Relaxed structures from a DFT study of S substituting for Si at the coincidence interface of Si-terminated NiSi2(111) with Si-terminated 3C-SiC(111)

They can include metastable forms and reference structures, such as a clean host or a free molecule. Learned potentials proposed many of the starting structures, and made any amorphous part.

A periodic cell (Ni32SSi63), relaxed in r2SCAN:
96
Lattice="10.7722 0 0 0 10.7722 0 0 0 10.7722" pbc="T T T"
Ni 2.655 2.689 0.006
Ni 8.075 2.694 0.002
Ni 5.356 5.393 0.005
Ni 10.754 5.372 0.017
Ni 8.071 8.044 0.007
Ni 2.675 8.068 0.017
Ni 0.002 10.748 0.005
Ni 5.354 10.745 0.004
Si 1.329 1.332 1.364
Si 3.946 1.334 1.365
S 6.714 1.325 1.359
Si 9.484 1.334 1.362
Si 1.329 4.035 1.364
Si 4.023 4.024 1.357
Si 9.406 4.023 1.369
Si 6.715 4.103 1.363
Si 1.329 6.718 1.364
Si 4.013 6.72 1.363
Si 6.714 6.716 1.363
Si 9.416 6.719 1.364
Si 6.714 9.336 1.362
Si 1.328 9.405 1.364
Si 4.024 9.412 1.37
Si 9.407 9.411 1.356
Ni 0.002 2.69 2.72
Ni 5.354 2.694 2.724
Ni 2.677 5.372 2.71
Ni 8.072 5.392 2.721
Ni 5.359 8.045 2.72
Ni 10.753 8.066 2.71
Ni 2.655 10.747 2.72
Ni 8.075 10.744 2.722
Si 1.329 1.334 4.064
Si 4.022 1.325 4.055
Si 6.714 1.334 4.131
Si 9.406 1.339 4.054
Si 1.335 4.029 4.06
Si 4.023 4.028 4.057
Si 6.721 4.024 4.055
Si 9.413 4.03 4.062
Si 1.328 6.719 4.056
Si 4.018 6.712 4.06
Si 6.716 6.72 4.065
Si 9.412 6.724 4.06
Si 1.322 9.406 4.06
Si 4.016 9.407 4.062
Si 6.709 9.412 4.055
Si 9.407 9.413 4.056
Ni 2.676 2.68 5.402
Ni 8.072 2.689 5.423
Ni 5.368 5.374 5.403
Ni 10.756 5.374 5.404
Ni 2.672 8.062 5.404
Ni 8.062 8.065 5.402
Ni 5.357 10.748 5.422
Ni 10.753 10.758 5.401
Si 1.328 1.332 6.749
Si 4.014 1.334 6.749
Si 6.715 1.331 6.749
Si 9.416 1.334 6.75
Si 1.329 4.027 6.749
Si 4.017 4.03 6.743
Si 6.715 4.035 6.75
Si 1.328 6.716 6.749
Si 9.408 6.719 6.749
Si 1.328 9.412 6.749
Si 6.716 9.405 6.749
Si 9.412 9.405 6.743
Si 9.412 4.029 6.755
Si 4.021 6.721 6.75
Si 6.715 6.719 6.75
Si 4.017 9.406 6.754
Ni 5.357 2.69 8.076
Ni 10.754 2.68 8.096
Ni 2.673 5.375 8.095
Ni 8.062 5.372 8.097
Ni 5.368 8.068 8.097
Ni 10.756 8.062 8.094
Ni 8.072 10.747 8.076
Ni 2.674 10.757 8.095
Si 1.328 1.334 9.433
Si 4.022 1.338 9.443
Si 6.716 1.334 9.366
Si 9.407 1.325 9.442
Si 1.322 4.029 9.438
Si 4.016 4.031 9.437
Si 6.707 4.025 9.443
Si 9.409 4.027 9.443
Si 1.329 6.721 9.443
Si 4.018 6.725 9.439
Si 6.714 6.72 9.433
Si 9.412 6.711 9.439
Si 1.334 9.406 9.437
Si 4.021 9.414 9.443
Si 6.721 9.412 9.444
Si 9.413 9.407 9.437

A periodic cell (C52Ni36SSi123), relaxed in r2SCAN with the first 53 atoms held:
212
Lattice="11.424 0 0 -5.712 9.8935 0 0 0 22.908" pbc="T T T"
Ni 3.898 2.085 0.01
Ni 7.672 2.325 0.01
Ni 5.577 5.473 0.01
Ni 0.246 2.235 0.47
Ni -3.891 8.561 0.47
Ni 3.656 8.981 0.47
Ni -1.801 5.4 0.63
Ni 1.938 5.625 0.63
Ni -0.126 8.751 0.63
Si 2.005 0.93 0.915
Si 9.618 1.262 0.915
Si 5.524 7.69 0.915
Si 5.745 1.11 0.989
Si 3.809 4.361 0.989
Si 7.593 4.412 0.989
Si 0.129 4.414 1.189
Si -1.945 7.572 1.189
Si 1.827 7.79 1.189
Si -5.708 9.89 19.834
Si 3.042 0.821 20.099
Si 6.178 1.5 20.095
Si 9.194 2.215 20.099
Si 0.776 2.957 20.073
Si 3.931 3.791 20.095
Si 7.038 4.592 20.095
Si -1.379 5.365 20.126
Si 1.758 6.009 20.126
Si 4.911 6.846 20.099
Si -3.531 7.741 20.073
Si -0.368 8.403 20.126
Si 2.766 9.079 20.073
C 9.785 0.465 20.57
C 1.231 1.185 20.57
C 6.131 8.233 20.57
C 4.431 2.074 20.747
C 7.415 2.792 20.747
C -1.005 3.548 20.674
C 2.133 4.172 20.678
C 5.301 5.017 20.747
C -3.157 5.958 20.678
C 0.004 6.592 20.711
C 3.144 7.24 20.674
C -2.128 8.987 20.674
C 1.035 9.646 20.678
Si -5.708 9.89 22.236
Si 5.716 3.294 22.285
Si -1.512 3.404 22.504
Si 1.989 3.573 22.499
Si -3.604 6.383 22.499
Si 3.522 6.873 22.504
Si -1.999 9.499 22.504
Si 1.626 9.821 22.499
Si 0.004 6.592 22.613
Si 3.81 2.212 2.432
Si 7.609 2.259 2.421
Si 5.662 5.533 2.439
Si 0.02 2.256 2.695
Si -3.86 8.808 2.691
Si 3.746 8.894 2.687
Si -1.892 5.512 2.822
Si 1.881 5.586 2.824
Si -0.065 8.82 2.813
Ni 5.717 1.187 3.327
Ni 3.809 4.404 3.349
Ni 7.546 4.421 3.341
Ni 1.96 1.156 3.381
Ni 9.457 1.235 3.368
Ni 5.608 7.69 3.363
Ni -1.965 7.716 3.542
Ni 1.868 7.788 3.547
Ni 0.012 4.433 3.573
Si -0.034 0.07 4.088
Si 5.679 3.335 4.106
Si 7.524 6.626 4.124
Si 3.805 0.047 4.17
Si 7.596 0.1 4.187
Si 1.914 3.336 4.236
Si -1.926 3.371 4.224
Si 3.746 6.634 4.208
Si -0.028 6.652 4.292
Si 5.667 1.179 5.668
Si 9.466 1.221 5.738
Si 3.772 4.484 5.696
Si 7.573 4.459 5.685
Si 5.616 7.801 5.723
Si 1.874 1.218 5.752
Si -1.988 7.771 5.824
Si 1.845 7.81 5.836
Si -0.011 4.466 5.87
Ni -0.05 0.136 6.374
Ni 5.663 3.361 6.403
Ni 7.515 6.655 6.403
Ni 3.778 0.071 6.471
Ni 7.535 0.097 6.508
Ni 3.698 6.694 6.545
Ni -1.912 3.421 6.571
Ni 1.902 3.449 6.599
Ni -0.049 6.686 6.599
Si 5.624 5.558 7.126
Si 3.788 2.253 7.184
Si 7.572 2.307 7.164
Si -2.004 5.637 7.298
Si -3.927 8.89 7.276
Si 3.803 8.962 7.335
Si -0.06 8.884 7.382
Si 0.017 2.251 7.472
Si 1.817 5.628 7.479
Si 5.68 3.379 8.75
Si 7.393 6.634 8.721
Si 3.743 0.028 8.821
Si 7.526 0.147 8.866
Si -1.843 3.443 8.92
Si 3.651 6.797 8.89
Si 1.95 3.472 8.96
Si -0.108 6.722 8.956
Ni 5.527 5.548 9.34
Ni 3.849 2.259 9.386
Ni 7.601 2.37 9.362
Ni -2.123 5.616 9.544
Ni -3.962 8.792 9.525
Ni 3.712 9.039 9.644
Ni -0.059 8.913 9.694
Ni 0.176 2.444 9.921
Ni 1.841 5.729 9.899
Si 7.392 4.484 10.226
Si 5.747 1.265 10.265
Si 9.412 1.468 10.343
Si 3.802 4.405 10.282
Si 5.454 7.585 10.295
Si -0.015 0.106 10.351
Si 2.171 1.119 10.353
Si -0.172 4.672 10.456
Si 1.824 7.992 10.454
S -2.643 7.473 10.692
Si 1.79 6.04 12.416
Si -0.379 8.407 12.418
Si 0.797 2.978 12.512
Si 3 0.786 12.592
Si 6.125 1.479 12.587
Si 9.222 2.148 12.615
Si 3.954 3.827 12.567
Si 7.101 4.52 12.581
Si -1.214 5.24 12.567
Si 4.943 6.867 12.573
Si 2.624 9.005 12.585
Si -3.403 7.556 12.697
Si 5.733 9.856 12.668
C 2.158 4.267 13.12
C 0.044 6.602 13.099
C 9.655 0.384 13.228
C 4.366 2.036 13.167
C 7.473 2.726 13.175
C -0.918 3.459 13.213
C 5.334 5.065 13.155
C -2.99 5.769 13.204
C 3.144 7.261 13.158
C 6.26 8.088 13.228
C -2.143 8.911 13.161
C 0.9 9.617 13.194
C 1.279 1.266 13.257
Si 2.178 4.287 15.043
Si 0.028 6.591 15.025
Si 9.662 0.438 15.101
Si 1.31 1.267 15.112
Si 4.387 2.025 15.078
Si 7.479 2.748 15.087
Si -0.89 3.506 15.086
Si 5.306 5.056 15.07
Si -3.022 5.792 15.1
Si 3.108 7.293 15.051
Si 6.211 8.089 15.106
Si -2.146 8.889 15.065
Si 0.896 9.61 15.081
C 4.858 0.252 15.693
C 7.915 0.973 15.704
C -0.462 1.746 15.678
C 2.631 2.535 15.693
C 5.724 3.278 15.685
C 8.795 4.021 15.709
C 0.429 4.804 15.662
C 3.528 5.534 15.67
C 6.639 6.312 15.694
C -1.719 7.1 15.672
C 1.35 7.827 15.673
C 4.422 8.554 15.659
C -3.904 9.383 15.665
Si -0.467 1.758 17.543
Si 4.42 8.568 17.533
Si -3.916 9.397 17.537
Si 4.846 0.252 17.592
Si 7.916 0.972 17.593
Si 2.622 2.541 17.585
Si 5.72 3.284 17.591
Si 8.791 4.035 17.602
Si 0.424 4.808 17.578
Si 3.529 5.553 17.579
Si 6.63 6.333 17.589
Si -1.728 7.112 17.584
Si 1.345 7.827 17.582
C -5.7 9.872 18.011
C 3.091 0.787 18.189
C 6.158 1.507 18.204
C 9.202 2.252 18.197
C 0.832 3.025 18.171
C 3.96 3.795 18.202
C 7.045 4.55 18.205
C -1.332 5.332 18.211
C 1.764 6.045 18.208
C 4.872 6.805 18.184
C -3.481 7.644 18.173
C -0.399 8.372 18.21
C 2.682 9.075 18.173

A periodic cell (C52Ni36SSi123), relaxed in r2SCAN with the first 53 atoms held:
212
Lattice="11.424 0 0 -5.712 9.8935 0 0 0 22.908" pbc="T T T"
Ni 3.898 2.085 0.01
Ni 7.672 2.325 0.01
Ni 5.577 5.473 0.01
Ni 0.246 2.235 0.47
Ni -3.891 8.561 0.47
Ni 3.656 8.981 0.47
Ni -1.801 5.4 0.63
Ni 1.938 5.625 0.63
Ni -0.126 8.751 0.63
Si 2.005 0.93 0.915
Si 9.618 1.262 0.915
Si 5.524 7.69 0.915
Si 5.745 1.11 0.989
Si 3.809 4.361 0.989
Si 7.593 4.412 0.989
Si 0.129 4.414 1.189
Si -1.945 7.572 1.189
Si 1.827 7.79 1.189
Si -5.708 9.89 19.834
Si 3.042 0.821 20.099
Si 6.178 1.5 20.095
Si 9.194 2.215 20.099
Si 0.776 2.957 20.073
Si 3.931 3.791 20.095
Si 7.038 4.592 20.095
Si -1.379 5.365 20.126
Si 1.758 6.009 20.126
Si 4.911 6.846 20.099
Si -3.531 7.741 20.073
Si -0.368 8.403 20.126
Si 2.766 9.079 20.073
C 9.785 0.465 20.57
C 1.231 1.185 20.57
C 6.131 8.233 20.57
C 4.431 2.074 20.747
C 7.415 2.792 20.747
C -1.005 3.548 20.674
C 2.133 4.172 20.678
C 5.301 5.017 20.747
C -3.157 5.958 20.678
C 0.004 6.592 20.711
C 3.144 7.24 20.674
C -2.128 8.987 20.674
C 1.035 9.646 20.678
Si -5.708 9.89 22.236
Si 5.716 3.294 22.285
Si -1.512 3.404 22.504
Si 1.989 3.573 22.499
Si -3.604 6.383 22.499
Si 3.522 6.873 22.504
Si -1.999 9.499 22.504
Si 1.626 9.821 22.499
Si 0.004 6.592 22.613
Si 3.835 2.183 2.426
Si 7.638 2.233 2.429
Si 5.694 5.497 2.428
Si 0.061 2.219 2.696
Si -3.811 8.763 2.695
Si 3.793 8.84 2.693
Si -1.845 5.478 2.826
Si 1.908 5.54 2.823
Si -0.025 8.774 2.821
Ni 5.741 1.145 3.319
Ni 3.841 4.365 3.333
Ni 7.587 4.4 3.334
Ni 2.007 1.112 3.378
Ni 9.495 1.194 3.368
Ni 5.676 7.624 3.376
Ni 0.05 4.391 3.606
Ni -1.916 7.674 3.566
Ni 1.907 7.73 3.555
Si 0.015 0.014 4.056
Si 5.723 3.302 4.069
Si 3.845 0 4.192
Si 7.625 0.051 4.168
Si -1.898 3.33 4.227
Si 1.963 3.288 4.239
Si 3.796 6.582 4.201
Si 7.595 6.574 4.203
Si 0.014 6.604 4.342
Si 1.942 1.131 5.745
Si 5.71 1.125 5.657
Si 9.528 1.138 5.73
Si 3.833 4.427 5.678
Si 7.651 4.402 5.681
Si 5.723 7.691 5.73
Si 1.914 7.726 5.847
Si 0.051 4.391 5.906
Si -1.904 7.693 5.86
Ni 0.021 0.022 6.32
Ni 5.737 3.327 6.336
Ni 7.574 0.019 6.469
Ni 3.786 6.618 6.54
Ni -1.878 9.881 6.509
Ni -1.875 3.331 6.584
Ni 1.994 3.361 6.607
Ni -3.761 6.552 6.551
Ni 0.019 6.624 6.692
Si 5.705 5.492 7.141
Si 3.897 2.188 7.207
Si 7.603 2.225 7.184
Si -3.893 8.805 7.311
Si 3.874 8.893 7.294
Si 0.069 2.123 7.356
Si -1.87 5.5 7.444
Si 1.926 5.544 7.466
Si -0.003 8.835 7.454
Si 5.723 3.368 8.643
Si 7.652 0.047 8.769
Si -2.024 9.769 8.818
Si -1.809 3.312 8.915
Si 7.635 6.507 8.904
Si 3.774 6.724 8.876
Si 2.034 3.373 8.953
Si 0.011 6.648 9.039
Ni 3.954 2.142 9.426
Ni 7.569 2.26 9.403
Ni 5.649 5.476 9.35
Ni -3.914 8.651 9.625
Ni 3.783 8.96 9.601
Ni 0.196 2.233 9.677
Ni -1.797 5.423 9.85
Ni 1.961 5.706 9.89
Ni -0.16 8.83 9.875
Si 0.02 0.019 10.33
Si 2.198 1.025 10.326
Si 9.467 1.385 10.326
Si 3.88 4.345 10.272
Si 7.515 4.412 10.263
Si 5.531 7.501 10.32
Si 1.905 7.979 10.439
S 5.829 1.255 10.513
Si 0.189 4.366 10.461
Si -2.068 7.62 10.48
Si -1.34 5.3 12.429
Si 1.791 6.053 12.416
Si -0.46 8.386 12.451
Si 2.988 0.818 12.594
Si 9.218 2.16 12.588
Si 0.785 3.113 12.565
Si 3.954 3.853 12.58
Si 7.078 4.542 12.58
Si 4.937 6.889 12.58
Si -3.401 7.644 12.585
Si 2.603 9.008 12.578
Si 6.108 1.486 12.671
Si 5.714 9.886 12.656
C 0.004 6.586 13.052
C 9.634 0.402 13.215
C 1.254 1.334 13.217
C 4.36 2.057 13.176
C 7.459 2.733 13.168
C -0.97 3.523 13.174
C 2.18 4.312 13.165
C 5.323 5.085 13.165
C -3.051 5.835 13.169
C 3.132 7.28 13.166
C 6.248 8.131 13.217
C -2.172 8.961 13.193
C 0.864 9.611 13.182
Si 0.002 6.587 15.001
Si 9.646 0.455 15.09
Si 1.291 1.301 15.092
Si 4.373 2.04 15.093
Si 7.469 2.763 15.088
Si -0.921 3.544 15.059
Si 2.181 4.316 15.067
Si 5.297 5.077 15.078
Si -3.056 5.837 15.07
Si 3.097 7.31 15.055
Si 6.2 8.115 15.092
Si -2.176 8.911 15.072
Si 0.874 9.609 15.084
C 4.843 0.264 15.699
C 7.898 0.982 15.695
C -0.483 1.776 15.655
C 2.619 2.553 15.696
C 5.714 3.293 15.687
C 8.771 4.054 15.69
C 0.413 4.817 15.656
C 3.524 5.557 15.686
C 6.621 6.339 15.693
C -1.737 7.117 15.659
C 1.329 7.829 15.659
C 4.409 8.574 15.654
C -3.927 9.415 15.66
Si -0.479 1.774 17.53
Si 4.412 8.581 17.53
Si -3.93 9.414 17.533
Si 4.838 0.26 17.596
Si 7.907 0.979 17.589
Si 2.614 2.551 17.589
Si 5.715 3.294 17.594
Si 8.779 4.052 17.591
Si 0.412 4.817 17.575
Si 3.525 5.567 17.588
Si 6.621 6.348 17.587
Si -1.738 7.121 17.576
Si 1.333 7.83 17.577
C 5.713 9.888 18.007
C 3.083 0.796 18.189
C 6.152 1.514 18.203
C 9.192 2.264 18.187
C 0.823 3.034 18.167
C 3.954 3.804 18.202
C 7.037 4.562 18.203
C -1.341 5.341 18.207
C 1.756 6.051 18.206
C 4.866 6.818 18.186
C -3.488 7.657 18.168
C -0.407 8.378 18.208
C 2.671 9.08 18.167

A periodic cell (C52Ni36SSi123), relaxed in r2SCAN with the first 53 atoms held:
212
Lattice="11.424 0 0 -5.712 9.8935 0 0 0 22.908" pbc="T T T"
Ni 3.898 2.085 0.01
Ni 7.672 2.325 0.01
Ni 5.577 5.473 0.01
Ni 0.246 2.235 0.47
Ni -3.891 8.561 0.47
Ni 3.656 8.981 0.47
Ni -1.801 5.4 0.63
Ni 1.938 5.625 0.63
Ni -0.126 8.751 0.63
Si 2.005 0.93 0.915
Si 9.618 1.262 0.915
Si 5.524 7.69 0.915
Si 5.745 1.11 0.989
Si 3.809 4.361 0.989
Si 7.593 4.412 0.989
Si 0.129 4.414 1.189
Si -1.945 7.572 1.189
Si 1.827 7.79 1.189
Si -5.708 9.89 19.834
Si 3.042 0.821 20.099
Si 6.178 1.5 20.095
Si 9.194 2.215 20.099
Si 0.776 2.957 20.073
Si 3.931 3.791 20.095
Si 7.038 4.592 20.095
Si -1.379 5.365 20.126
Si 1.758 6.009 20.126
Si 4.911 6.846 20.099
Si -3.531 7.741 20.073
Si -0.368 8.403 20.126
Si 2.766 9.079 20.073
C 9.785 0.465 20.57
C 1.231 1.185 20.57
C 6.131 8.233 20.57
C 4.431 2.074 20.747
C 7.415 2.792 20.747
C -1.005 3.548 20.674
C 2.133 4.172 20.678
C 5.301 5.017 20.747
C -3.157 5.958 20.678
C 0.004 6.592 20.711
C 3.144 7.24 20.674
C -2.128 8.987 20.674
C 1.035 9.646 20.678
Si -5.708 9.89 22.236
Si 5.716 3.294 22.285
Si -1.512 3.404 22.504
Si 1.989 3.573 22.499
Si -3.604 6.383 22.499
Si 3.522 6.873 22.504
Si -1.999 9.499 22.504
Si 1.626 9.821 22.499
Si 0.004 6.592 22.613
Si 3.817 2.177 2.432
Si 7.612 2.23 2.427
Si 5.666 5.494 2.419
Si 0.023 2.203 2.695
Si -3.843 8.748 2.695
Si 3.763 8.826 2.697
Si -1.899 5.476 2.822
Si 1.886 5.539 2.824
Si -0.055 8.774 2.824
Ni 5.721 1.151 3.338
Ni 3.821 4.361 3.334
Ni 7.53 4.397 3.343
Ni 1.975 1.096 3.373
Ni 9.454 1.175 3.367
Ni 5.646 7.609 3.383
Ni 0.008 4.387 3.547
Ni -1.953 7.664 3.573
Ni 1.876 7.725 3.569
Si 5.681 3.296 4.131
Si 5.688 9.887 4.053
Si 7.587 0.038 4.212
Si 1.924 3.283 4.186
Si 9.478 3.325 4.182
Si 3.767 6.576 4.217
Si 7.556 6.571 4.227
Si -1.892 9.885 4.192
Si -0.021 6.591 4.324
Si 1.894 1.097 5.731
Si 5.659 1.115 5.692
Si 9.459 1.113 5.731
Si 3.781 4.419 5.683
Si 7.552 4.391 5.688
Si -0.02 4.385 5.84
Si 5.67 7.671 5.752
Si -1.959 7.673 5.87
Si 1.869 7.721 5.866
Ni 5.664 9.888 6.305
Ni 5.645 3.3 6.443
Ni 9.477 3.339 6.489
Ni 1.905 3.35 6.495
Ni -1.907 9.851 6.508
Ni 7.512 0.006 6.555
Ni 7.609 6.548 6.585
Ni 3.733 6.604 6.558
Ni -0.029 6.578 6.662
Si 3.759 2.162 7.208
Si 7.565 2.23 7.165
Si 5.645 5.485 7.192
Si -0.015 2.122 7.257
Si -3.938 8.84 7.33
Si -1.92 5.477 7.449
Si 1.871 5.499 7.447
Si -0.058 8.765 7.443
Si 3.809 8.878 7.357
Si 5.607 3.317 8.789
Si 9.456 3.318 8.826
Si -1.972 9.808 8.843
Si 7.447 0.04 8.907
Si 1.888 3.348 8.852
Si 7.582 6.525 8.93
Si 3.705 6.71 8.896
Si -0.047 6.588 9.018
Ni 3.788 2.151 9.42
Ni 7.509 2.277 9.365
Ni 5.604 5.497 9.404
Ni -0.081 2.272 9.474
Ni -3.93 8.709 9.606
Ni 3.625 8.944 9.69
Ni 1.902 5.643 9.847
Ni -1.829 5.373 9.867
Ni -0.229 8.749 9.881
Si 11.377 0.077 10.214
Si 5.711 1.196 10.284
Si 9.356 1.376 10.3
Si 3.801 4.318 10.286
Si 7.469 4.389 10.274
Si 5.463 7.572 10.321
Si 0.173 4.259 10.447
Si -2.149 7.548 10.459
Si 1.8 7.866 10.454
S 2.494 0.848 10.63
Si -1.344 5.298 12.434
Si 1.796 6.071 12.429
Si -0.401 8.402 12.431
Si 0.023 0.005 12.588
Si 6.132 1.487 12.588
Si 9.223 2.174 12.579
Si 0.817 3.122 12.576
Si 3.956 3.854 12.589
Si 7.084 4.538 12.591
Si 4.951 6.888 12.575
Si -3.368 7.625 12.595
Si 2.646 9.018 12.551
Si 3.064 0.784 12.713
C 0.009 6.586 13.047
C 9.666 0.417 13.196
C 1.295 1.327 13.199
C 4.386 2.059 13.192
C 7.473 2.739 13.171
C -0.948 3.523 13.172
C 2.191 4.329 13.179
C 5.33 5.084 13.168
C -3.041 5.824 13.188
C 3.153 7.289 13.16
C 6.272 8.139 13.19
C -2.122 8.932 13.213
C 0.908 9.614 13.166
Si 0.013 6.587 15.001
Si 3.111 7.316 15.05
Si 9.667 0.461 15.075
Si 1.305 1.302 15.087
Si 4.399 2.046 15.101
Si 7.481 2.762 15.082
Si -0.909 3.547 15.058
Si 2.193 4.323 15.075
Si 5.307 5.08 15.08
Si -3.044 5.83 15.081
Si 6.216 8.121 15.074
Si -2.146 8.895 15.088
Si 0.9 9.615 15.068
C -0.467 1.778 15.65
C 4.425 8.58 15.645
C 4.865 0.264 15.698
C 7.918 0.984 15.689
C 2.634 2.555 15.695
C 5.729 3.298 15.693
C 8.784 4.05 15.696
C 0.423 4.819 15.66
C 3.535 5.563 15.689
C 6.631 6.344 15.69
C -1.723 7.109 15.672
C 1.341 7.831 15.654
C -3.907 9.414 15.653
Si -0.469 1.775 17.528
Si 4.421 8.584 17.524
Si -3.921 9.415 17.53
Si 4.851 0.26 17.595
Si 7.918 0.98 17.584
Si 2.622 2.551 17.588
Si 5.724 3.296 17.596
Si 8.787 4.05 17.593
Si 0.419 4.818 17.576
Si 3.532 5.57 17.588
Si 6.627 6.352 17.584
Si -1.729 7.118 17.583
Si 1.341 7.832 17.573
C -5.703 9.889 18.005
C 3.092 0.796 18.187
C 6.162 1.515 18.204
C 9.2 2.263 18.187
C 0.83 3.035 18.168
C 3.961 3.806 18.203
C 7.044 4.564 18.203
C -1.334 5.34 18.212
C 1.762 6.053 18.207
C 4.873 6.821 18.186
C -3.482 7.658 18.168
C -0.4 8.378 18.21
C 2.679 9.081 18.165

A periodic cell (C52Ni36SSi123), relaxed in r2SCAN with the first 53 atoms held:
212
Lattice="11.424 0 0 -5.712 9.8935 0 0 0 22.908" pbc="T T T"
Ni 3.898 2.085 0.01
Ni 7.672 2.325 0.01
Ni 5.577 5.473 0.01
Ni 0.246 2.235 0.47
Ni -3.891 8.561 0.47
Ni 3.656 8.981 0.47
Ni -1.801 5.4 0.63
Ni 1.938 5.625 0.63
Ni -0.126 8.751 0.63
Si 2.005 0.93 0.915
Si 9.618 1.262 0.915
Si 5.524 7.69 0.915
Si 5.745 1.11 0.989
Si 3.809 4.361 0.989
Si 7.593 4.412 0.989
Si 0.129 4.414 1.189
Si -1.945 7.572 1.189
Si 1.827 7.79 1.189
Si -5.708 9.89 19.834
Si 3.042 0.821 20.099
Si 6.178 1.5 20.095
Si 9.194 2.215 20.099
Si 0.776 2.957 20.073
Si 3.931 3.791 20.095
Si 7.038 4.592 20.095
Si -1.379 5.365 20.126
Si 1.758 6.009 20.126
Si 4.911 6.846 20.099
Si -3.531 7.741 20.073
Si -0.368 8.403 20.126
Si 2.766 9.079 20.073
C 9.785 0.465 20.57
C 1.231 1.185 20.57
C 6.131 8.233 20.57
C 4.431 2.074 20.747
C 7.415 2.792 20.747
C -1.005 3.548 20.674
C 2.133 4.172 20.678
C 5.301 5.017 20.747
C -3.157 5.958 20.678
C 0.004 6.592 20.711
C 3.144 7.24 20.674
C -2.128 8.987 20.674
C 1.035 9.646 20.678
Si -5.708 9.89 22.236
Si 5.716 3.294 22.285
Si -1.512 3.404 22.504
Si 1.989 3.573 22.499
Si -3.604 6.383 22.499
Si 3.522 6.873 22.504
Si -1.999 9.499 22.504
Si 1.626 9.821 22.499
Si 0.004 6.592 22.613
Si 3.827 2.171 2.435
Si 7.632 2.223 2.435
Si 5.686 5.492 2.433
Si 0.047 2.2 2.697
Si -3.825 8.751 2.696
Si 3.786 8.828 2.697
Si -1.862 5.474 2.822
Si 1.904 5.537 2.822
Si -0.033 8.766 2.822
Ni 5.735 1.129 3.338
Ni 3.831 4.357 3.338
Ni 7.577 4.394 3.338
Ni 1.992 1.093 3.391
Ni 9.482 1.171 3.392
Ni 5.668 7.618 3.392
Ni 0.037 4.383 3.568
Ni -1.928 7.667 3.567
Ni 1.898 7.725 3.569
Si 5.715 3.292 4.067
Si 5.713 9.889 4.091
Si 7.615 0.034 4.212
Si -1.903 3.319 4.209
Si 1.942 3.277 4.212
Si 3.788 6.577 4.21
Si 7.585 6.568 4.212
Si -1.879 9.877 4.209
Si 0.002 6.591 4.323
Si 5.699 1.092 5.681
Si 3.815 4.413 5.682
Si 7.635 4.385 5.681
Si 1.924 1.102 5.75
Si 9.512 1.11 5.751
Si 5.712 7.678 5.751
Si 0.031 4.386 5.861
Si -1.92 7.675 5.861
Si 1.903 7.721 5.863
Ni 5.717 3.297 6.342
Ni -5.708 9.893 6.378
Ni -1.867 3.322 6.548
Ni 3.775 6.609 6.55
Ni -1.894 9.851 6.548
Ni 7.556 0.001 6.56
Ni 1.943 3.349 6.559
Ni -3.773 6.538 6.56
Ni 0.004 6.594 6.658
Si 3.851 2.19 7.136
Si 7.607 2.233 7.137
Si 5.692 5.463 7.136
Si 0.053 2.125 7.364
Si -1.881 5.481 7.433
Si 1.91 5.516 7.432
Si -3.892 8.785 7.364
Si -0.017 8.782 7.433
Si 3.848 8.871 7.366
Si 5.714 3.296 8.687
Si 7.543 0.048 8.909
Si -1.78 3.281 8.88
Si 1.987 3.335 8.907
Si 7.614 6.503 8.907
Si 3.762 6.708 8.882
Si -1.974 9.792 8.88
Si 0.004 6.593 9.001
Ni 3.915 2.16 9.334
Ni 7.595 2.306 9.334
Ni 5.632 5.421 9.334
Ni 0.178 2.173 9.724
Ni -3.913 8.65 9.724
Ni 3.741 8.957 9.728
Ni -1.815 5.391 9.836
Ni 1.953 5.617 9.833
Ni -0.128 8.768 9.836
Si 5.772 1.212 10.271
Si 3.882 4.286 10.27
Si 7.489 4.388 10.27
Si 2.288 1.106 10.37
Si 9.322 1.422 10.37
Si 5.533 7.357 10.371
S -5.708 9.888 10.363
Si 0.166 4.323 10.461
Si -2.044 7.586 10.462
Si 1.885 7.866 10.463
Si -1.341 5.308 12.428
Si 1.789 6.071 12.427
Si -0.435 8.4 12.427
Si 3.016 0.826 12.607
Si 6.116 1.491 12.586
Si 9.204 2.19 12.607
Si 0.781 3.125 12.554
Si 3.954 3.85 12.586
Si 7.079 4.543 12.587
Si 4.93 6.867 12.608
Si -3.387 7.653 12.555
Si 2.62 8.999 12.553
Si -5.707 9.89 12.676
C 0.004 6.593 13.048
C 9.655 0.41 13.189
C 1.249 1.327 13.189
C 4.369 2.064 13.181
C 7.456 2.743 13.182
C -0.969 3.533 13.179
C 2.179 4.319 13.163
C 5.324 5.076 13.182
C -3.052 5.846 13.164
C 3.141 7.28 13.179
C 6.246 8.147 13.189
C -2.158 8.965 13.179
C 0.887 9.613 13.163
Si 0.004 6.592 14.998
Si 9.655 0.459 15.085
Si 1.291 1.302 15.085
Si 4.385 2.042 15.086
Si 7.466 2.768 15.086
Si -0.92 3.553 15.061
Si 2.182 4.32 15.065
Si 5.297 5.074 15.086
Si -3.053 5.843 15.065
Si 3.099 7.312 15.061
Si 6.203 8.123 15.085
Si -2.166 8.913 15.062
Si 0.884 9.614 15.065
C 4.852 0.265 15.69
C 7.907 0.984 15.684
C -0.479 1.78 15.651
C 2.62 2.553 15.684
C 5.716 3.295 15.696
C 8.772 4.06 15.69
C 0.415 4.822 15.657
C 3.525 5.558 15.69
C 6.622 6.347 15.685
C -1.734 7.122 15.657
C 1.332 7.833 15.657
C 4.414 8.58 15.651
C -3.921 9.417 15.651
Si -0.476 1.777 17.529
Si 4.415 8.584 17.529
Si -3.926 9.416 17.529
Si 4.843 0.261 17.589
Si 7.912 0.98 17.583
Si 2.614 2.55 17.584
Si 5.716 3.295 17.597
Si 8.78 4.056 17.589
Si 0.414 4.82 17.575
Si 3.525 5.567 17.589
Si 6.622 6.353 17.584
Si -1.735 7.124 17.575
Si 1.334 7.833 17.575
C -5.708 9.89 18.005
C 3.087 0.797 18.184
C 6.156 1.514 18.201
C 9.194 2.266 18.185
C 0.825 3.036 18.165
C 3.954 3.804 18.201
C 7.038 4.566 18.201
C -1.339 5.344 18.207
C 1.757 6.053 18.207
C 4.868 6.82 18.185
C -3.487 7.66 18.165
C -0.406 8.38 18.207
C 2.674 9.082 18.165
